Relaxed structures from a DFT study of interstitial H near the interface of HfO2/SiO2 on Si(001)

They can include metastable forms and reference structures, such as a clean host or a free molecule. Learned potentials proposed many of the starting structures, and made any amorphous part.

A periodic cell (H5Hf33O130Si122, net moment 1 μB), relaxed in r2SCAN:
290
Lattice="10.8885 0 0 0 10.8885 0 1.0762 -0.3654 37.9438" pbc="T T T"
O 2.849 2.755 0.118
O 8.308 8.133 0.17
Si 9.454 9.287 0.237
Si 4.029 3.881 0.26
Si 1.589 1.756 0.396
Si 1.997 7.068 0.356
Si 4.096 9.409 0.395
Si 7.508 1.817 0.547
Si 7.189 6.992 0.467
Si 9.18 3.597 0.582
Si 0.234 8.168 1.518
Si 2.822 0.076 1.59
Si 5.672 2.812 1.623
Si 8.483 0.039 1.694
Si 3.024 5.484 1.7
Si 5.627 8.218 1.72
Si 0.099 2.784 1.835
Si 8.293 5.404 1.765
Si 4.265 1.418 2.942
Si 9.761 6.817 2.962
Si 1.523 9.554 2.974
Si 7.028 9.597 3.024
Si 6.925 4.122 3.141
Si 1.554 4.182 3.051
Si 4.338 6.826 3.106
Si 9.781 1.313 3.178
Si 5.626 0.074 4.34
Si 8.396 8.188 4.35
Si 8.347 2.725 4.428
Si 2.925 2.764 4.359
Si 0.183 5.511 4.398
Si 2.906 8.212 4.358
Si 0.255 -0.033 4.479
Si 5.642 5.488 4.514
Si 1.532 6.866 5.729
Si 4.281 9.594 5.709
Si 1.608 1.393 5.775
Si 6.98 1.38 5.769
Si 4.256 4.1 5.789
Si 9.733 4.107 5.763
Si 7.057 6.849 5.79
Si 9.73 9.514 5.781
Si 2.951 0.034 7.144
Si 8.364 0.012 7.106
Si 0.218 2.744 7.125
Si 5.634 2.74 7.131
Si 2.847 5.476 7.062
Si 0.203 8.175 7.148
Si 5.676 8.272 7.063
Si 8.397 5.466 7.155
Si 4.05 7.081 8.236
Si 4.322 1.381 8.517
Si 9.735 1.36 8.476
Si 7.067 4.027 8.481
Si 1.571 4.123 8.495
Si 9.754 6.814 8.53
Si 1.55 9.562 8.485
Si 7.035 9.558 8.503
H 4.941 6.098 9.184
Si 11.055 -0.011 9.829
Si 2.969 2.782 9.833
Si 5.703 0.03 9.868
Si 8.384 2.684 9.861
Si 11.104 5.446 9.884
Si 2.902 8.245 9.863
Si 8.378 8.176 9.87
Si 5.909 5.188 10.105
Si 1.582 1.372 11.078
Si 9.705 4.079 11.206
Si 1.602 6.811 11.216
Si 4.373 9.533 11.199
Si 7.045 1.348 11.297
Si 4.33 4.021 11.347
Si 7.066 6.819 11.286
Si 9.719 9.527 11.271
Si 2.992 0.08 12.414
Si 11.084 2.646 12.437
Si 2.988 5.505 12.604
Si 8.396 5.453 12.626
Si 5.687 8.169 12.638
Si 11.131 8.164 12.586
Si 8.344 -0.054 12.704
Si 5.704 2.679 12.717
Si 1.557 4.025 13.715
Si 1.691 9.598 13.754
Si 9.803 1.313 13.931
Si 4.303 1.271 13.98
Si 9.788 6.806 13.978
Si 7.042 4.106 14.053
Si 4.269 6.901 14.055
Si 7.017 9.464 14.166
Si 2.641 2.501 15.081
Si 10.988 5.163 15.106
Si 0.572 0.172 15.172
Si 8.761 2.956 15.206
Si 3.287 8.745 15.239
Si 5.869 5.752 15.322
Si 5.109 10.354 15.278
Si 8.261 7.834 15.474
O 1.573 1.384 15.626
O 9.885 4.064 15.698
O 7.08 6.75 15.775
H 0.903 5.761 16.194
O 3.056 3.332 16.416
O 8.204 2.176 16.532
O 11.207 10.232 16.57
H 5.389 -0.111 16.681
O 5.114 5.408 16.726
O 2.487 8.623 16.7
O 8.912 8.102 16.967
Si 1.288 9.348 17.547
O 6.481 3.549 17.883
Si 7.865 2.717 18.019
Si 2.594 3.38 17.966
O 10.034 5.912 17.986
O 1.07 3.972 18.098
Si 5.317 4.645 18.128
Si 9.788 7.502 18.205
O 11.226 8.242 18.246
O 9.224 3.475 18.521
O 2.687 1.893 18.57
O 3.832 4.207 18.645
Si 10.503 4.499 18.655
O 1.974 10.255 18.699
O 7.442 1.507 18.978
O 5.953 5.57 19.296
Si 2.073 0.758 19.527
O 9.001 7.734 19.635
O 0.57 1.279 19.888
O 6.667 10.075 19.987
O 10.723 4.765 20.225
Si 7.533 0.548 20.261
O 9.13 0.263 20.438
Si 6.385 5.192 20.813
O 2.934 0.585 20.878
Si 10.392 1.04 21.053
O 7.828 4.536 21.09
Si 9.195 7.996 21.228
Hf 5.995 8.806 21.318
O 5.28 4.16 21.441
O 6.379 6.667 21.511
O 10.364 8.962 21.584
O 7.08 1.213 21.653
O 3.249 5.764 21.664
Hf 9.716 4.472 21.831
O 10.032 2.425 21.895
O 4.141 8.238 21.878
O 9.322 6.588 22.086
O 7.855 8.576 22.056
O 2.845 3.149 22.169
Si 3.884 4.371 22.194
O 1.544 7.702 22.151
O 11.045 0.288 22.336
Si 3.009 7.192 22.369
O 5.387 10.286 22.578
Hf 3.144 1.042 22.791
O 11.288 4.822 23.148
Hf 0.688 9.241 23.123
Hf 7.579 6.645 23.334
O 2.58 9.961 23.289
Hf 6.574 0.857 23.539
O 4.9 1.967 23.582
O 1.586 1.821 23.737
O 6.465 5.017 23.819
O 3.834 4.607 23.852
Hf 10.431 1.547 23.956
O 8.405 1.992 24.005
O 8.856 4.873 23.952
O 3.342 7.215 24.045
O 5.875 7.626 24.036
Hf 4.432 9.202 24.126
Hf 1.84 3.836 24.175
Hf 10.424 6.042 24.734
O 11.457 7.836 24.659
O 10.627 10.609 24.731
O 8.724 7.463 24.788
O 6.213 10.155 24.893
Hf 7.498 3.616 25.011
Hf 5.034 5.933 24.982
O 3.71 0.347 25.053
O 10.993 3.081 25.257
O 6.576 1.68 25.546
O 1.374 5.488 25.468
Hf 4.536 2.21 25.718
O 2.711 3.019 25.901
O 5.582 4.021 25.929
Hf 2.15 7.326 26.008
O 3.709 8.782 26.028
O 6.692 6.283 26.321
O 3.754 6.032 26.505
O 8.594 9.779 26.521
O 9.783 6.004 26.607
Hf 6.811 -0.235 26.757
O 1.446 0.784 26.845
Hf 8.29 7.597 26.782
Hf 10.513 10.429 26.786
O 7.989 3.768 26.903
O 1.273 9.129 26.864
Hf 3.011 10.484 26.899
O 9.915 1.461 27.03
Hf 0.93 2.723 27.156
O 4.682 0.9 27.349
O 6.485 8.825 27.554
Hf 6.501 4.926 27.889
O 9.966 7.955 28.015
O 1.938 6.914 28.067
O 7.257 1.142 28.19
O 10.381 3.923 28.199
O 2.231 3.801 28.317
Hf 8.867 2.504 28.374
O 4.895 3.679 28.45
Hf 3.372 5.48 28.49
O 8.015 6.183 28.545
Hf 9.947 5.864 28.747
O 5.216 6.399 28.845
O 2.763 9.731 28.86
O 10.61 10.343 28.869
Hf 0.827 8.522 28.971
Hf 5.587 1.889 29.2
O 0.914 1.876 29.342
O 7.289 3.48 29.398
Hf 5.753 8.34 29.384
O 5.398 10.497 29.656
O 3.716 1.519 29.891
O 11.06 6.947 30.108
Hf 2.344 2.98 30.197
O 9.268 1.892 30.269
O 2.894 5.123 30.376
O 7.37 8.219 30.361
Hf 3.593 10.375 30.515
Hf 10.888 0.5 30.58
O 9.526 4.678 30.732
O 4.391 8.483 30.883
O 0.913 9.373 30.879
O 5.839 2.512 31.23
Hf 7.917 3.257 31.388
O 1.931 0.871 31.598
O 1.042 3.7 31.649
Si 7.699 8.416 31.93
Si 10.564 4.517 31.952
O 3.49 3.391 32.065
O 7.056 4.941 32.059
Hf 11.153 7.879 32.13
O 9.16 7.854 32.192
O 9.868 0.103 32.27
O 2.382 7.223 32.251
O 7.449 9.963 32.306
Si 4.819 2.608 32.504
Hf 2.502 5.196 32.455
O 7.796 1.719 32.62
O 11.223 5.827 32.616
O 6.487 7.601 32.745
O 3.195 9.849 32.692
Si 8.395 0.258 32.914
O 4.246 1.125 32.877
O 4.709 5.955 32.934
Hf 4.042 7.965 32.95
Si 2.732 0.487 32.986
O 9.742 3.608 33.055
Si 6.36 5.948 33.078
O 5.431 3.326 33.835
O 11.183 8.735 33.917
O 1.909 0.791 34.306
O 2.422 5.213 34.416
O 8.246 0.079 34.538
O 7.173 5.845 34.49
Si 9.965 3.454 34.716
O 3.4 7.632 34.807
O 11.491 2.898 35.054
O 8.77 2.526 35.245
O 9.242 7.481 35.223
O 3.471 2.554 35.313
O 9.622 4.929 35.271
Si 10.738 8.154 35.347
Si 1.939 1.973 35.428
Si 5.098 2.813 35.363
Si 2.425 6.469 35.432
Si 7.795 1.256 35.549
O 6.182 1.585 35.516
Si 8.468 6.075 35.456
O 11.806 6.997 35.719
O 5.423 3.829 36.598
O 10.789 9.242 36.584
O 1.847 1.289 36.895
O 2.854 5.905 36.897
O 8.145 0.796 37.048
O 7.841 6.016 36.953
H 5.822 9.612 37.127
H 10.744 3.653 37.197
O 4.089 7.909 37.864

A periodic cell (H5Hf33O130Si122, charge -1), relaxed in r2SCAN:
290
Lattice="10.8885 0 0 0 10.8885 0 1.0762 -0.3654 37.9438" pbc="T T T"
O 2.847 2.756 0.094
O 8.306 8.132 0.146
Si 9.45 9.287 0.249
Si 4.026 3.882 0.27
Si 1.591 1.759 0.407
Si 1.994 7.072 0.374
Si 4.089 9.407 0.412
Si 7.187 6.996 0.477
Si 7.503 1.818 0.567
Si 9.175 3.597 0.598
Si 0.228 8.171 1.534
Si 2.818 0.079 1.605
Si 5.666 2.816 1.636
Si 8.479 0.037 1.706
Si 3.02 5.484 1.712
Si 5.625 8.219 1.732
Si 0.099 2.785 1.845
Si 8.286 5.408 1.774
Si 4.258 1.427 2.957
Si 9.75 6.822 2.975
Si 1.517 9.558 2.988
Si 7.024 9.599 3.039
Si 1.55 4.184 3.066
Si 4.334 6.829 3.119
Si 9.778 1.316 3.189
Si 6.917 4.129 3.156
Si 5.619 0.075 4.348
Si 8.342 2.729 4.433
Si 2.919 2.77 4.374
Si 0.178 5.516 4.407
Si 2.901 8.215 4.363
Si 8.39 8.191 4.363
Si 0.251 -0.029 4.494
Si 5.637 5.492 4.532
Si 1.537 6.865 5.737
Si 4.279 9.587 5.718
Si 1.609 1.395 5.791
Si 6.981 1.379 5.776
Si 4.253 4.098 5.807
Si 9.731 4.105 5.772
Si 7.058 6.853 5.807
Si 9.729 9.512 5.796
Si 2.953 0.028 7.149
Si 8.362 0.012 7.11
Si 0.217 2.746 7.131
Si 5.638 2.74 7.132
Si 2.844 5.481 7.067
Si 5.668 8.276 7.068
Si 8.395 5.463 7.157
Si 0.208 8.174 7.154
Si 4.024 7.109 8.227
Si 4.321 1.383 8.518
Si 9.729 1.364 8.482
Si 7.068 4.026 8.48
Si 1.571 4.125 8.498
Si 9.75 6.816 8.531
Si 1.557 9.556 8.492
Si 7.034 9.556 8.505
H 4.942 6.104 9.17
Si 11.051 -0.011 9.82
Si 2.968 2.784 9.827
Si 5.702 0.028 9.868
Si 8.379 2.69 9.857
Si 11.104 5.448 9.883
Si 2.902 8.246 9.868
Si 8.374 8.177 9.864
Si 5.907 5.186 10.088
Si 1.582 1.372 11.069
Si 9.702 4.078 11.202
Si 1.603 6.814 11.217
Si 4.372 9.53 11.201
Si 7.046 1.353 11.293
Si 4.334 4.019 11.337
Si 7.066 6.812 11.276
Si 9.713 9.528 11.265
Si 2.991 0.082 12.402
Si 11.087 2.645 12.421
Si 2.99 5.502 12.591
Si 8.391 5.454 12.611
Si 5.69 8.165 12.623
Si 11.125 8.167 12.578
Si 8.345 -0.055 12.693
Si 5.702 2.686 12.702
Si 1.559 4.022 13.703
Si 1.693 9.597 13.744
Si 9.806 1.315 13.919
Si 4.305 1.274 13.964
Si 7.044 4.107 14.041
Si 9.786 6.803 13.966
Si 4.27 6.9 14.04
Si 7.019 9.46 14.15
Si 2.643 2.497 15.064
Si 10.99 5.161 15.088
Si 0.577 0.175 15.158
Si 8.765 2.962 15.187
Si 3.291 8.742 15.222
Si 5.872 5.752 15.304
Si 5.108 10.349 15.256
Si 8.258 7.831 15.457
O 1.58 1.382 15.63
O 9.887 4.066 15.702
O 7.077 6.75 15.783
H 0.9 5.753 16.185
O 3.066 3.323 16.409
O 8.207 2.184 16.523
O 11.209 10.238 16.566
H 5.387 -0.114 16.661
O 5.123 5.399 16.718
O 2.49 8.62 16.695
O 8.91 8.1 16.962
Si 1.291 9.348 17.53
O 6.487 3.545 17.908
Si 7.874 2.716 18.007
Si 2.602 3.376 17.951
O 10.038 5.913 17.994
O 1.079 3.968 18.1
Si 5.32 4.644 18.116
Si 9.79 7.505 18.19
O 11.226 8.248 18.245
O 9.231 3.472 18.527
O 2.693 1.893 18.574
O 3.837 4.204 18.642
Si 10.51 4.496 18.643
O 1.973 10.249 18.698
O 7.464 1.501 18.972
O 5.946 5.573 19.295
Si 2.073 0.754 19.514
O 9.008 7.736 19.633
O 0.572 1.278 19.886
O 6.672 10.075 19.987
O 10.729 4.757 20.221
Si 7.539 0.549 20.255
O 9.133 0.255 20.455
Si 6.381 5.188 20.805
O 2.931 0.584 20.875
Si 10.399 1.037 21.052
O 7.826 4.538 21.095
Si 9.197 7.991 21.222
Hf 5.998 8.8 21.306
O 5.28 4.157 21.442
O 6.373 6.661 21.513
O 7.078 1.216 21.647
O 10.358 8.961 21.6
O 3.25 5.763 21.666
Hf 9.72 4.471 21.818
O 10.037 2.421 21.899
O 4.145 8.238 21.889
O 9.326 6.585 22.086
O 7.853 8.567 22.052
O 2.842 3.15 22.169
Si 3.884 4.369 22.192
O 1.546 7.702 22.154
O 11.058 0.289 22.336
Si 3.01 7.19 22.371
O 5.397 10.277 22.574
Hf 3.14 1.04 22.781
O 11.287 4.819 23.148
Hf 0.69 9.241 23.126
Hf 7.579 6.636 23.327
O 2.584 9.961 23.29
Hf 6.575 0.855 23.53
O 4.898 1.961 23.576
O 1.589 1.821 23.74
O 6.464 5.011 23.822
O 3.836 4.603 23.851
Hf 10.433 1.548 23.953
O 8.406 1.988 24.005
O 8.855 4.87 23.956
O 3.342 7.211 24.047
O 5.876 7.618 24.041
Hf 4.438 9.198 24.121
Hf 1.84 3.835 24.175
Hf 10.423 6.041 24.73
O 11.457 7.836 24.662
O 10.627 10.61 24.731
O 8.721 7.459 24.785
O 6.216 10.154 24.89
Hf 7.5 3.613 25.011
Hf 5.035 5.929 24.984
O 3.713 0.344 25.057
O 10.994 3.078 25.259
O 6.575 1.678 25.541
O 1.373 5.488 25.467
Hf 4.535 2.205 25.713
O 2.712 3.018 25.901
O 5.583 4.017 25.932
Hf 2.152 7.324 26.009
O 3.71 8.78 26.026
O 6.691 6.282 26.324
O 3.754 6.029 26.507
O 8.596 9.778 26.52
O 9.783 6.005 26.606
Hf 6.813 -0.233 26.753
O 1.449 0.782 26.845
Hf 8.292 7.594 26.78
Hf 10.515 10.428 26.788
O 7.99 3.767 26.904
O 1.276 9.129 26.865
Hf 3.015 10.482 26.9
O 9.916 1.459 27.033
Hf 0.933 2.722 27.158
O 4.684 0.902 27.348
O 6.482 8.831 27.554
Hf 6.503 4.925 27.892
O 9.967 7.956 28.014
O 1.942 6.915 28.068
O 7.258 1.144 28.188
O 10.383 3.923 28.197
O 2.232 3.802 28.317
Hf 8.869 2.505 28.376
O 4.896 3.685 28.457
Hf 3.375 5.479 28.494
O 8.017 6.184 28.545
Hf 9.949 5.864 28.749
O 5.218 6.402 28.846
O 2.766 9.733 28.864
O 10.612 10.343 28.87
Hf 0.828 8.521 28.974
Hf 5.588 1.89 29.204
O 0.915 1.877 29.341
O 7.293 3.481 29.399
Hf 5.752 8.344 29.386
O 5.401 10.505 29.661
O 3.715 1.522 29.887
O 11.064 6.946 30.104
Hf 2.344 2.983 30.2
O 9.272 1.893 30.268
O 2.892 5.124 30.377
O 7.37 8.223 30.359
Hf 3.595 10.38 30.52
Hf 10.89 0.5 30.583
O 9.53 4.679 30.73
O 4.392 8.488 30.882
O 0.911 9.373 30.88
O 5.839 2.516 31.23
Hf 7.919 3.259 31.394
O 1.932 0.87 31.596
O 1.042 3.698 31.652
Si 7.701 8.415 31.93
Si 10.565 4.517 31.954
O 3.491 3.391 32.063
O 7.055 4.943 32.056
Hf 11.156 7.881 32.141
O 9.162 7.85 32.182
O 9.869 0.106 32.271
O 2.384 7.223 32.251
O 7.455 9.961 32.308
Si 4.82 2.609 32.508
Hf 2.504 5.196 32.464
O 7.795 1.715 32.612
O 11.226 5.827 32.615
O 6.488 7.601 32.743
O 3.191 9.848 32.691
Si 8.396 0.259 32.921
O 4.246 1.121 32.863
O 4.71 5.956 32.933
Si 2.73 0.487 32.989
Hf 4.042 7.965 32.959
O 9.737 3.61 33.053
Si 6.361 5.948 33.082
O 5.431 3.324 33.836
O 11.176 8.741 33.918
O 1.905 0.792 34.304
O 2.429 5.218 34.419
O 8.245 0.084 34.541
O 7.174 5.845 34.488
Si 9.963 3.456 34.723
O 3.399 7.633 34.806
O 11.49 2.899 35.045
O 8.763 2.528 35.236
O 9.239 7.483 35.212
O 3.468 2.554 35.297
O 9.62 4.933 35.266
Si 1.938 1.972 35.435
Si 5.096 2.814 35.372
Si 2.425 6.471 35.444
Si 10.733 8.159 35.355
O 6.179 1.583 35.511
Si 8.466 6.079 35.465
Si 7.793 1.258 35.562
O 11.801 6.995 35.702
O 5.422 3.833 36.597
O 10.792 9.242 36.587
O 1.848 1.288 36.895
O 2.847 5.912 36.905
O 7.836 6.021 36.954
O 8.146 0.803 37.055
H 5.809 9.614 37.14
H 10.724 3.642 37.202
O 4.083 7.909 37.863

A periodic cell (H5Hf33O130Si122, charge +1), relaxed in r2SCAN:
290
Lattice="10.8885 0 0 0 10.8885 0 1.0762 -0.3654 37.9438" pbc="T T T"
O 2.862 2.733 0.153
O 8.333 8.111 0.206
Si 9.476 9.268 0.229
Si 4.046 3.853 0.259
Si 2.035 7.049 0.328
Si 1.598 1.732 0.395
Si 4.124 9.396 0.388
Si 7.526 1.791 0.53
Si 7.212 6.967 0.467
Si 9.198 3.572 0.574
Si 0.279 8.153 1.489
Si 2.837 0.05 1.59
Si 5.687 2.769 1.619
Si 8.502 0.019 1.687
Si 3.042 5.464 1.692
Si 5.648 8.197 1.714
Si 0.11 2.762 1.837
Si 8.322 5.378 1.765
Si 9.842 6.776 2.928
Si 4.287 1.37 2.953
Si 1.581 4.153 3.045
Si 1.538 9.531 2.975
Si 7.046 9.571 3.016
Si 6.945 4.087 3.124
Si 4.345 6.82 3.096
Si 9.791 1.292 3.175
Si 8.49 8.181 4.278
Si 5.653 0.029 4.369
Si 2.94 2.73 4.355
Si 8.358 2.699 4.426
Si 0.234 5.482 4.417
Si 2.906 8.183 4.37
Si 5.609 5.43 4.481
Si 0.263 10.836 4.477
Si 7.284 6.617 5.564
Si 4.239 9.593 5.731
Si 1.605 1.379 5.774
Si 6.985 1.369 5.776
Si 4.246 4.067 5.804
Si 9.767 4.066 5.753
Si 1.566 6.846 5.772
Si 9.745 9.497 5.791
H 6.587 7.716 6.48
Si 8.36 0.002 7.104
Si 0.224 2.72 7.133
Si 5.637 2.727 7.139
Si 2.895 5.466 7.122
Si 2.929 0.045 7.17
Si 8.448 5.398 7.181
Si 0.212 8.162 7.16
Si 5.446 8.404 7.355
Si 4.304 1.397 8.535
Si 9.714 1.362 8.48
Si 1.552 4.121 8.5
Si 6.991 4.079 8.503
Si 4.248 6.772 8.54
Si 9.744 6.828 8.54
Si 1.561 9.537 8.506
Si 7.04 9.621 8.575
Si 11.05 -0.014 9.843
Si 5.673 0.074 9.921
Si 8.346 2.713 9.862
Si 2.946 2.799 9.851
Si 5.659 5.446 9.886
Si 11.087 5.453 9.895
Si 2.929 8.197 9.887
Si 8.359 8.179 9.898
Si 1.557 1.388 11.088
Si 9.678 4.091 11.21
Si 1.567 6.826 11.241
Si 4.347 9.546 11.224
Si 7.027 1.39 11.324
Si 4.31 4.112 11.293
Si 6.985 6.825 11.251
Si 9.699 9.546 11.285
Si 2.957 0.096 12.425
Si 11.055 2.662 12.448
Si 2.958 5.525 12.623
Si 8.335 5.465 12.599
Si 11.098 8.183 12.603
Si 8.322 -0.03 12.718
Si 5.67 2.748 12.692
Si 5.674 8.192 12.657
Si 1.522 4.048 13.726
Si 1.659 9.617 13.767
Si 9.78 1.333 13.946
Si 4.271 1.32 13.957
Si 9.725 6.822 13.958
Si 7.006 4.135 14.061
Si 4.243 6.929 14.067
Si 6.995 9.493 14.181
Si 2.614 2.528 15.09
Si 10.937 5.19 15.098
Si 0.547 0.189 15.19
Si 8.722 2.971 15.213
Si 3.268 8.781 15.245
Si 5.836 5.778 15.34
Si 5.086 10.409 15.268
Si 8.234 7.857 15.487
O 1.557 1.398 15.622
O 9.843 4.087 15.688
O 7.044 6.783 15.778
H 0.848 5.818 16.171
O 3.041 3.353 16.416
O 8.171 2.184 16.528
O 11.188 10.247 16.58
H 5.364 -0.043 16.666
O 5.085 5.428 16.736
O 2.474 8.651 16.7
O 8.907 8.113 16.962
Si 1.272 9.364 17.562
O 6.457 3.562 17.864
Si 7.839 2.727 18.024
Si 2.574 3.393 17.972
O 10.017 5.919 17.978
O 1.049 3.985 18.078
Si 5.298 4.657 18.138
Si 9.775 7.507 18.212
O 11.215 8.245 18.24
O 9.205 3.485 18.503
O 2.669 1.902 18.559
O 3.811 4.22 18.649
Si 10.483 4.506 18.656
O 1.961 10.269 18.704
O 7.413 1.521 18.98
O 5.945 5.577 19.298
Si 2.065 0.774 19.535
O 8.987 7.741 19.632
O 0.563 1.295 19.891
O 6.659 10.079 19.981
O 10.712 4.767 20.22
Si 7.523 0.553 20.26
O 9.124 0.276 20.415
Si 6.383 5.197 20.817
O 2.935 0.597 20.875
Si 10.38 1.047 21.052
O 7.826 4.537 21.078
Si 9.189 8.002 21.229
Hf 5.991 8.814 21.322
O 5.278 4.163 21.437
O 6.38 6.673 21.51
O 10.366 8.963 21.567
O 7.08 1.212 21.656
O 3.247 5.765 21.66
Hf 9.71 4.476 21.836
O 10.022 2.431 21.893
O 4.139 8.239 21.873
O 9.314 6.593 22.081
O 1.541 7.703 22.145
O 7.853 8.587 22.058
O 2.845 3.15 22.168
Si 3.882 4.374 22.194
O 11.026 0.289 22.332
Si 3.006 7.193 22.365
O 5.377 10.293 22.578
Hf 3.147 1.044 22.794
O 11.287 4.825 23.143
Hf 0.684 9.241 23.117
Hf 7.576 6.651 23.337
O 2.574 9.964 23.283
Hf 6.572 0.857 23.543
O 4.899 1.972 23.587
O 1.581 1.819 23.73
O 3.832 4.611 23.85
O 6.464 5.02 23.816
O 8.854 4.874 23.946
Hf 10.426 1.547 23.955
O 8.401 1.993 24.006
O 3.339 7.218 24.041
O 5.872 7.629 24.034
Hf 4.427 9.204 24.126
Hf 1.839 3.835 24.171
Hf 10.424 6.04 24.732
O 11.455 7.835 24.654
O 10.627 10.608 24.728
O 8.726 7.463 24.788
O 6.212 10.154 24.892
Hf 7.496 3.616 25.009
Hf 5.032 5.934 24.98
O 3.708 0.345 25.051
O 10.991 3.082 25.253
O 6.575 1.678 25.549
O 1.373 5.487 25.465
Hf 4.536 2.21 25.722
O 2.709 3.017 25.895
O 5.581 4.021 25.926
Hf 2.148 7.324 26.003
O 3.708 8.78 26.027
O 6.693 6.278 26.318
O 3.752 6.031 26.503
O 8.595 9.775 26.52
O 9.782 5.998 26.606
Hf 6.811 -0.242 26.756
O 1.446 0.782 26.845
Hf 8.29 7.593 26.781
Hf 10.514 10.427 26.781
O 7.988 3.762 26.903
O 1.271 9.125 26.862
Hf 3.011 10.482 26.897
O 9.916 1.459 27.026
Hf 0.929 2.721 27.149
O 4.681 0.895 27.35
O 6.49 8.816 27.553
Hf 6.5 4.92 27.885
O 9.965 7.947 28.017
O 1.932 6.906 28.064
O 7.258 1.134 28.19
O 10.381 3.916 28.201
O 2.231 3.794 28.315
Hf 8.867 2.498 28.37
O 4.895 3.667 28.446
Hf 3.368 5.476 28.483
O 8.014 6.174 28.546
Hf 9.946 5.858 28.742
O 5.214 6.39 28.843
O 2.763 9.721 28.857
O 10.611 10.337 28.868
Hf 0.826 8.516 28.966
Hf 5.588 1.881 29.195
O 0.917 1.87 29.346
O 7.288 3.471 29.399
Hf 5.759 8.328 29.38
O 5.397 10.481 29.651
O 3.721 1.507 29.898
O 11.058 6.942 30.111
Hf 2.35 2.971 30.192
O 9.267 1.882 30.269
O 2.898 5.117 30.374
O 7.374 8.205 30.363
Hf 3.593 10.361 30.509
Hf 10.89 0.493 30.575
O 9.527 4.664 30.74
O 4.396 8.469 30.884
O 0.921 9.365 30.876
O 5.847 2.496 31.234
Hf 7.92 3.243 31.382
O 1.936 0.861 31.604
O 1.05 3.692 31.648
Si 7.703 8.409 31.93
Si 10.571 4.505 31.953
O 3.498 3.384 32.065
O 7.067 4.926 32.072
Hf 11.156 7.868 32.117
O 9.164 7.852 32.204
O 9.875 0.09 32.27
O 2.387 7.214 32.251
O 7.449 9.957 32.303
Hf 2.506 5.187 32.442
Si 4.824 2.598 32.503
O 7.806 1.714 32.635
O 11.226 5.817 32.618
O 3.206 9.839 32.695
O 6.495 7.592 32.752
Si 8.401 0.248 32.908
O 4.25 1.122 32.896
O 4.718 5.944 32.94
Hf 4.051 7.955 32.939
Si 2.739 0.475 32.986
O 9.761 3.592 33.065
Si 6.367 5.94 33.081
O 5.436 3.314 33.84
O 11.202 8.712 33.92
O 1.92 0.775 34.314
O 2.422 5.196 34.412
O 8.258 0.061 34.536
O 7.179 5.836 34.5
Si 9.979 3.437 34.716
O 3.409 7.621 34.809
O 11.502 2.883 35.076
O 9.257 7.463 35.244
O 3.483 2.538 35.341
O 8.789 2.509 35.265
O 9.633 4.909 35.285
Si 10.756 8.132 35.343
Si 1.95 1.956 35.43
Si 5.109 2.794 35.358
Si 2.438 6.454 35.418
Si 7.808 1.239 35.539
O 6.195 1.57 35.524
Si 8.481 6.057 35.453
O 11.824 6.985 35.748
O 5.438 3.803 36.608
O 10.797 9.227 36.586
O 1.858 1.268 36.904
O 2.883 5.881 36.885
O 8.153 0.768 37.045
O 7.86 5.995 36.962
H 5.861 9.617 37.137
H 10.776 3.649 37.203
O 4.138 7.882 37.853
